Relaxed point defects in Mg3P2 (P42/nmc)

Each is one defect in a periodic cell, named by the atoms that it adds and removes. Nearby atoms may have rearranged, and its site needn't be the most stable one. Unless it was free, the lattice is the bulk crystal's, which may come from another functional.

Li in place of one Mg atom (LiMg47P32, charge +1), relaxed in r2SCAN:
80
Lattice="8.4842 8.4842 0 -8.4842 8.4842 0 0 0 12.0965" pbc="T T T"
P -2.127 10.678 0
P 2.124 10.678 0
P -6.199 10.64 0.111
P 6.194 10.64 0.112
Mg -0.003 1.904 1.247
Mg -0.003 6.541 1.294
Mg -0.003 15.089 1.278
Mg -0.002 10.379 1.377
Mg -4.249 6.608 1.512
Mg 4.24 6.607 1.511
Mg -2.228 4.233 1.626
Mg 2.22 4.235 1.624
Mg -4.142 10.343 1.598
Mg 4.135 10.342 1.595
Mg -2.143 12.764 1.562
Mg 2.133 12.764 1.561
P -0.003 4.261 2.714
P -0.005 12.749 2.815
P -8.476 8.479 3.009
P -4.182 12.758 2.989
P 4.169 12.759 2.987
P 0.005 8.438 3.083
P -4.157 8.43 3.27
P 4.165 8.429 3.267
Mg 0.009 2.364 4.337
Mg -6.378 8.499 4.372
Mg 6.39 8.5 4.366
Mg 0.003 6.038 4.499
Mg -2.016 8.445 4.52
Mg 2.024 8.445 4.517
Mg 0.002 10.858 4.524
Mg 0.004 14.651 4.502
Mg -4.166 10.823 4.696
Mg 4.168 10.822 4.693
Mg -4.24 6.149 4.753
Mg 4.246 6.15 4.752
P -2.097 2.098 5.832
P -6.381 10.579 5.839
P -2.042 6.33 6.132
P 2.046 6.332 6.128
P -6.429 6.536 6.108
P 6.435 6.538 6.108
P -2.041 10.521 6.091
P 2.042 10.521 6.088
Li 0 1.975 7.004
Mg -2.324 12.771 7.342
Mg 2.33 12.769 7.34
Mg -2.367 4.039 7.359
Mg 2.377 4.044 7.353
Mg -6.038 8.73 7.531
Mg 6.043 8.735 7.532
Mg 0.003 6.409 7.583
Mg -2.372 8.451 7.634
Mg 2.373 8.453 7.63
Mg 0.002 15.053 7.582
Mg 0 10.565 7.685
P 0.002 12.854 8.803
P -0.002 3.287 9.028
P -0.002 0.867 9.145
P 0.001 8.412 9.061
P -4.234 12.682 9.099
P 4.232 12.682 9.099
P -4.252 8.504 9.321
P 4.247 8.505 9.318
Mg -4.239 6.292 10.455
Mg 4.236 6.293 10.453
Mg -1.854 12.734 10.529
Mg 1.853 12.734 10.53
Mg -1.937 4.101 10.591
Mg 1.933 4.099 10.588
Mg -4.177 10.655 10.557
Mg 4.175 10.655 10.557
Mg -1.902 8.465 10.821
Mg 1.896 8.466 10.821
Mg -6.513 8.577 10.801
Mg 6.504 8.575 10.801
P -2.179 6.241 12.039
P 2.173 6.24 12.035
P -6.32 6.328 12.03
P 6.314 6.327 12.032

Li in place of one Mg atom (LiMg47P32, charge +3), relaxed in r2SCAN:
80
Lattice="8.4842 8.4842 0 -8.4842 8.4842 0 0 0 12.0965" pbc="T T T"
P -6.219 6.33 0.03
P -2.107 6.311 0.037
P 2.111 6.289 0.028
P -2.253 10.721 0.042
P 2.282 10.713 0.035
P 1.938 2.164 0.126
P 6.262 6.391 0.109
P -1.884 2.158 0.196
Mg 0.004 6.979 1.207
Mg 0.013 10.488 1.306
Mg 0.082 14.957 1.276
P 0.091 1.981 1.428
Mg 4.059 6.548 1.619
Mg -4.145 6.66 1.577
Li 6.329 8.454 1.595
Mg -4.358 10.419 1.602
Mg 4.302 10.537 1.638
Mg 2.274 12.785 1.64
Mg -2.267 12.758 1.68
Mg 1.796 4.314 1.789
Mg -1.824 4.372 1.812
P 0.032 0.17 2.806
P 0.014 12.745 2.75
P -4.075 4.308 2.998
P 4.05 4.274 2.995
P 0.071 8.617 3.086
P 4.375 8.529 3.216
P -4.225 8.538 3.277
Mg 0.027 2.588 4.391
Mg 0.047 6.212 4.411
Mg -6.427 8.543 4.414
Mg -2.035 8.563 4.46
Mg 2.175 8.562 4.451
Mg 6.516 8.56 4.519
Mg 0.055 10.874 4.512
Mg 0.033 14.298 4.679
Mg -4.2 6.23 4.754
Mg 4.285 6.157 4.768
Mg -4.209 10.863 4.759
Mg 4.296 10.939 4.787
P -1.976 2.15 5.989
P 2.042 2.143 5.963
P -6.419 6.49 6.029
P -1.998 6.493 6.016
P 2.093 6.5 6.016
P 6.48 6.49 6.046
P -2.019 10.624 6.06
P 2.114 10.613 6.063
Mg 2.353 4.317 7.345
Mg -2.267 4.328 7.359
Mg -2.308 12.771 7.42
Mg 2.4 12.784 7.395
Mg 0.042 2.147 7.592
Mg 0.04 6.499 7.618
Mg -2.336 8.546 7.595
Mg 2.409 8.545 7.607
Mg -6.095 8.571 7.562
Mg 6.163 8.576 7.587
Mg 0.039 10.62 7.662
Mg 0.041 14.968 7.696
P 0.032 4.306 8.803
P 0.028 12.793 8.882
P 0.041 0.096 9.018
P -4.139 4.267 9.146
P 0.039 8.55 9.052
P 4.212 4.291 9.161
P -4.242 8.489 9.316
P 4.307 8.485 9.337
Mg -4.144 10.67 10.42
Mg 4.196 10.667 10.436
Mg -4.18 6.323 10.542
Mg -1.766 4.281 10.574
Mg 1.815 4.27 10.565
Mg 4.219 6.334 10.58
Mg -1.842 12.792 10.61
Mg 1.91 12.775 10.582
Mg 6.632 8.473 10.696
Mg -6.569 8.461 10.763
Mg -1.868 8.524 10.785
Mg 1.911 8.517 10.802

Li in place of one Mg atom (LiMg47P32, charge +2, atomic moments summing to 0.4 μB), relaxed in r2SCAN:
80
Lattice="8.4842 8.4842 0 -8.4842 8.4842 0 0 0 12.0965" pbc="T T T"
P 2.181 6.198 0.047
P 6.308 6.352 0.045
P -6.731 9.828 1.062
Mg -0.052 6.576 1.33
Mg -0.052 10.369 1.273
Mg 0.049 15.012 1.286
Li -0.453 2.333 1.38
Mg -4.308 6.601 1.549
Mg 4.197 10.335 1.506
Mg -2.309 4.299 1.559
Mg 4.207 6.562 1.584
Mg 2.153 12.646 1.563
Mg -2.225 12.766 1.594
Mg 2.04 4.088 1.741
Mg -4.143 10.334 1.696
P -8.035 8.815 2.536
P -0.037 12.694 2.748
P -0.149 4.393 2.805
P 4.202 4.214 3.006
P 0.033 8.519 3.045
P 4.163 12.717 3.008
P 4.349 8.473 3.235
P -4.177 8.437 3.308
Mg 0.09 2.533 4.433
Mg 2.131 8.503 4.415
Mg 6.552 8.53 4.37
Mg 0.003 6.2 4.501
Mg -6.369 8.488 4.466
Mg -2.019 8.484 4.49
Mg 0.021 10.779 4.457
Mg -4.213 6.119 4.736
Mg 4.278 6.181 4.735
Mg 4.278 10.812 4.717
Mg 0.079 14.138 4.728
Mg -4.209 10.807 4.78
P -1.977 2.043 5.964
P -6.427 6.47 6.045
P 2.071 6.469 6.019
P -6.421 10.531 6.023
P 2.069 10.55 6.023
P -1.965 14.968 5.98
P -2.063 6.457 6.069
P -2.042 10.548 6.069
Mg 2.316 4.261 7.225
Mg -2.345 4.241 7.303
Mg 2.35 12.731 7.317
Mg -2.295 12.754 7.335
Mg 0.012 2.064 7.603
Mg -0.007 6.451 7.614
Mg -6.148 8.521 7.642
Mg -2.402 8.486 7.633
Mg 2.387 8.502 7.589
Mg 6.106 8.522 7.582
Mg 0.015 10.533 7.629
Mg 0.021 14.965 7.711
P -0.04 4.245 8.768
P -0.018 12.737 8.789
P 4.177 4.364 9.046
P 4.221 12.739 9.033
P 0.012 0.062 9.09
P -0.015 8.483 9.054
P 4.241 8.487 9.302
P -4.327 8.495 9.375
Mg 1.849 4.672 10.241
Mg -3.975 10.731 10.188
Mg -1.911 4.27 10.515
Mg -4.266 6.272 10.5
Mg 4.197 10.682 10.462
Mg 1.859 12.653 10.491
Mg 4.309 6.368 10.564
Mg -1.761 12.844 10.591
Mg 1.895 8.434 10.775
Mg -1.908 8.469 10.809
Mg 6.585 8.588 10.842
Mg -6.655 8.37 10.912
P 6.164 10.763 12.043
P -2.227 6.328 12.083
P 2.119 10.61 12.068
P -2.283 10.721 12.058
P 2.179 14.643 12.064

Li in place of one Mg atom (LiMg95P64, charge -1), relaxed in r2SCAN:
160
Lattice="-16.9684 0 0 0 -16.9684 0 -8.4842 -8.4842 12.0965" pbc="T T T"
P -14.782 -14.776 0.009
P -10.668 -14.777 0.006
P -6.296 -14.778 0.006
P -2.182 -14.776 0.009
P -14.778 -10.661 0.005
P -10.668 -10.664 0.006
P -6.296 -10.665 0.006
P -2.187 -10.661 0.005
P -14.779 -6.296 0.011
P -10.669 -6.3 0.015
P -6.294 -6.301 0.014
P -2.185 -6.295 0.01
P -14.779 -2.191 0.005
P -10.666 -2.189 0.006
P -6.298 -2.19 0.005
P -2.184 -2.191 0.005
Mg -16.966 -15.059 1.345
Mg -8.482 -15.06 1.318
Mg -16.967 -10.385 1.323
Mg -8.482 -10.381 1.31
Mg -16.966 -6.577 1.321
Mg -8.482 -6.582 1.312
Mg -16.966 -1.9 1.327
Mg -8.481 -1.905 1.314
Mg -12.724 -15.096 1.566
Mg -4.239 -15.096 1.566
Mg -14.787 -12.718 1.598
Mg -10.66 -12.718 1.588
Mg -6.302 -12.719 1.587
Mg -2.175 -12.718 1.598
Mg -12.72 -10.35 1.562
Mg -4.243 -10.351 1.562
Mg -12.722 -6.618 1.564
Mg -4.24 -6.618 1.563
Mg -14.787 -4.242 1.598
Mg -10.662 -4.246 1.589
Mg -6.3 -4.246 1.589
Mg -2.175 -4.242 1.598
Mg -12.72 -1.871 1.558
Mg -4.243 -1.872 1.558
P -16.965 -12.715 2.785
P -8.481 -12.721 2.778
P -16.965 -4.238 2.788
P -8.481 -4.241 2.782
P -12.715 -12.714 2.988
P -4.244 -12.714 2.988
P -12.722 -4.241 3.002
P -4.239 -4.242 3.002
P -16.969 -16.975 3.063
P -8.484 -16.97 3.059
P -16.968 -8.481 3.069
P -8.484 -8.485 3.069
P -12.72 -16.979 3.264
P -4.246 -16.979 3.264
P -12.731 -8.485 3.286
P -4.233 -8.485 3.286
Mg -16.968 -19.326 4.516
Mg -8.483 -19.341 4.498
Mg -10.549 -16.967 4.459
Mg -6.416 -16.967 4.459
Mg -19.034 -16.941 4.471
Mg -14.901 -16.941 4.47
Mg -8.483 -14.594 4.496
Mg -16.966 -10.864 4.524
Mg -8.482 -10.858 4.501
Mg -19.023 -8.492 4.483
Mg -14.91 -8.492 4.483
Mg -10.549 -8.488 4.468
Mg -6.415 -8.488 4.468
Mg -16.967 -6.109 4.502
Mg -8.482 -6.112 4.499
Mg -16.967 -14.569 4.559
Mg -12.745 -19.295 4.749
Mg -4.22 -19.295 4.748
Mg -12.732 -14.625 4.743
Mg -4.232 -14.626 4.743
Mg -12.728 -6.147 4.745
Mg -4.235 -6.148 4.745
Mg -12.738 -10.832 4.758
Mg -4.225 -10.832 4.757
P -10.54 -19.023 6.049
P -6.425 -19.023 6.049
P -19.045 -14.901 6.009
P -14.887 -14.9 6.008
P -10.531 -14.913 6.045
P -6.432 -14.913 6.045
P -19.016 -19 6.07
P -14.918 -19 6.07
P -19.018 -10.543 6.074
P -14.913 -10.543 6.074
P -10.537 -10.542 6.056
P -6.425 -10.542 6.057
P -19.022 -6.425 6.061
P -14.91 -6.424 6.061
P -10.537 -6.43 6.058
P -6.426 -6.43 6.058
Mg -19.296 -21.189 7.359
Mg -14.638 -21.188 7.36
Mg -10.823 -21.206 7.363
Mg -6.142 -21.206 7.364
Mg -19.227 -12.787 7.376
Mg -14.706 -12.787 7.376
Mg -10.835 -12.734 7.365
Mg -6.129 -12.734 7.366
Mg -8.482 -19.023 7.637
Mg -10.876 -16.965 7.602
Mg -6.089 -16.965 7.603
Mg -19.255 -16.875 7.618
Mg -14.679 -16.875 7.618
Li -16.965 -14.893 7.596
Mg -8.482 -14.911 7.635
Mg -8.481 -10.555 7.646
Mg -19.333 -8.489 7.615
Mg -14.599 -8.488 7.616
Mg -10.857 -8.489 7.613
Mg -6.106 -8.489 7.614
Mg -16.966 -6.417 7.647
Mg -8.482 -6.423 7.647
Mg -16.967 -19.001 7.688
Mg -16.966 -10.569 7.697
P -16.968 -21.21 8.832
P -8.483 -21.206 8.829
P -16.968 -12.765 8.817
P -8.483 -12.734 8.832
P -8.484 -16.968 9.046
P -16.968 -16.918 9.033
P -21.207 -21.204 9.112
P -12.723 -21.204 9.112
P -21.198 -12.727 9.106
P -12.732 -12.727 9.105
P -16.967 -8.472 9.056
P -8.483 -8.489 9.05
P -21.194 -16.958 9.317
P -12.737 -16.958 9.316
P -21.207 -8.483 9.334
P -12.722 -8.483 9.334
Mg -21.21 -23.267 10.517
Mg -12.724 -23.267 10.517
Mg -23.579 -21.2 10.55
Mg -18.833 -21.202 10.547
Mg -15.1 -21.203 10.546
Mg -21.202 -19.131 10.508
Mg -12.731 -19.131 10.507
Mg -21.197 -14.785 10.514
Mg -12.735 -14.786 10.513
Mg -23.57 -12.73 10.542
Mg -18.799 -12.731 10.535
Mg -15.133 -12.732 10.533
Mg -10.362 -12.73 10.542
Mg -21.202 -10.673 10.512
Mg -12.73 -10.673 10.512
Mg -10.353 -21.201 10.55
Mg -23.533 -16.959 10.781
Mg -18.832 -16.965 10.769
Mg -15.1 -16.965 10.768
Mg -10.399 -16.959 10.782
Mg -23.543 -8.484 10.801
Mg -18.869 -8.483 10.799
Mg -15.062 -8.484 10.798
Mg -10.388 -8.484 10.802
